Relaxed crystal structures

ZrAl (R-3m), relaxed in r2SCAN:
{"group": "R-3m", "cell": {"a": 5.402, "c": 45.344}, "sites": [["Zr", "6c", 0, 0, 0.1069], ["Zr", "6c", 0, 0, 0.2257], ["Zr", "6c", 0, 0, 0.3447], ["Zr", "6c", 0, 0, 0.4115], ["Zr", "6c", 0, 0, 0.4689], ["Al", "3a", 0, 0, 0], ["Al", "9d", 0.5, 0, 0.5], ["Al", "18h", 0.4976, 0.5024, 0.382]]}

ZrAl (R-3m), relaxed in PBEsol:
{"group": "R-3m", "cell": {"a": 5.365, "c": 44.938}, "sites": [["Zr", "6c", 0, 0, 0.107], ["Zr", "6c", 0, 0, 0.2257], ["Zr", "6c", 0, 0, 0.3448], ["Zr", "6c", 0, 0, 0.4116], ["Zr", "6c", 0, 0, 0.4688], ["Al", "3a", 0, 0, 0], ["Al", "9d", 0.5, 0, 0.5], ["Al", "18h", 0.4976, 0.5024, 0.3822]]}

ZrAl (Cmcm), relaxed in PBEsol:
{"group": "Cmcm", "cell": {"a": 3.321, "b": 10.851, "c": 4.263}, "sites": [["Zr", "4c", 0, 0.1604, 0.25], ["Al", "4c", 0, 0.4287, 0.25]]}

ZrZn (R-3m), relaxed in r2SCAN:
{"group": "R-3m", "cell": {"a": 5.274, "c": 45.25}, "sites": [["Zr", "6c", 0, 0, 0.1063], ["Zr", "6c", 0, 0, 0.2262], ["Zr", "6c", 0, 0, 0.3437], ["Zr", "6c", 0, 0, 0.4096], ["Zr", "6c", 0, 0, 0.4693], ["Zn", "3a", 0, 0, 0], ["Zn", "9d", 0.5, 0, 0.5], ["Zn", "18h", 0.4979, 0.5021, 0.3805]]}

ZrGa (R-3m), relaxed in r2SCAN:
{"group": "R-3m", "cell": {"a": 5.358, "c": 44.629}, "sites": [["Zr", "6c", 0, 0, 0.107], ["Zr", "6c", 0, 0, 0.2253], ["Zr", "6c", 0, 0, 0.3443], ["Zr", "6c", 0, 0, 0.411], ["Zr", "6c", 0, 0, 0.4691], ["Ga", "3a", 0, 0, 0], ["Ga", "9d", 0.5, 0, 0.5], ["Ga", "18h", 0.4968, 0.5032, 0.3825]]}

ZrAl (P-6m2), relaxed in r2SCAN:
{"group": "P-6m2", "cell": {"a": 5.368, "c": 10.803}, "sites": [["Zr", "2g", 0, 0, 0.1185], ["Zr", "2g", 0, 0, 0.3785], ["Zr", "1c", "1/3", "2/3", 0], ["Zr", "1d", "1/3", "2/3", 0.5], ["Zr", "1f", "2/3", "1/3", 0.5], ["Al", "1e", "2/3", "1/3", 0], ["Al", "6n", 0.4986, 0.5014, 0.2505]]}

ZrIn (R-3m), no spin, relaxed in r2SCAN:
{"group": "R-3m", "cell": {"a": 5.731, "c": 46.777}, "sites": [["Zr", "6c", 0, 0, 0.1082], ["Zr", "6c", 0, 0, 0.2242], ["Zr", "6c", 0, 0, 0.345], ["Zr", "6c", 0, 0, 0.413], ["Zr", "6c", 0, 0, 0.4688], ["In", "3a", 0, 0, 0], ["In", "9d", 0.5, 0, 0.5], ["In", "18h", 0.497, 0.503, 0.3846]]}

ZrAl (P6mm), relaxed in r2SCAN:
{"group": "P6mm", "cell": {"a": 5.383, "c": 10.79}, "sites": [["Zr", "1a", 0, 0, 0], ["Zr", "1a", 0, 0, 0.2373], ["Zr", "1a", 0, 0, 0.4957], ["Zr", "2b", "1/3", "2/3", 0.1151], ["Zr", "2b", "1/3", "2/3", 0.6246], ["Al", "1a", 0, 0, 0.7394], ["Al", "3c", 0.5, 0, 0.3697], ["Al", "3c", 0.5, 0, 0.8715]]}

ZrRe (R-3m), no spin, relaxed in r2SCAN:
{"group": "R-3m", "cell": {"a": 5.225, "c": 47.22}, "sites": [["Zr", "6c", 0, 0, 0.1063], ["Zr", "6c", 0, 0, 0.2276], ["Zr", "6c", 0, 0, 0.3438], ["Zr", "6c", 0, 0, 0.4093], ["Zr", "6c", 0, 0, 0.4695], ["Re", "3a", 0, 0, 0], ["Re", "9d", 0.5, 0, 0.5], ["Re", "18h", 0.4986, 0.5014, 0.3805]]}

ZrTi (P6/mmm), relaxed in r2SCAN:
{"group": "P6/mmm", "cell": {"a": 4.858, "c": 12.072}, "sites": [["Zr", "2c", "1/3", "2/3", 0], ["Zr", "2e", 0, 0, 0.1325], ["Zr", "2e", 0, 0, 0.3777], ["Ti", "4h", "1/3", "2/3", 0.2569], ["Ti", "2d", "1/3", "2/3", 0.5]]}
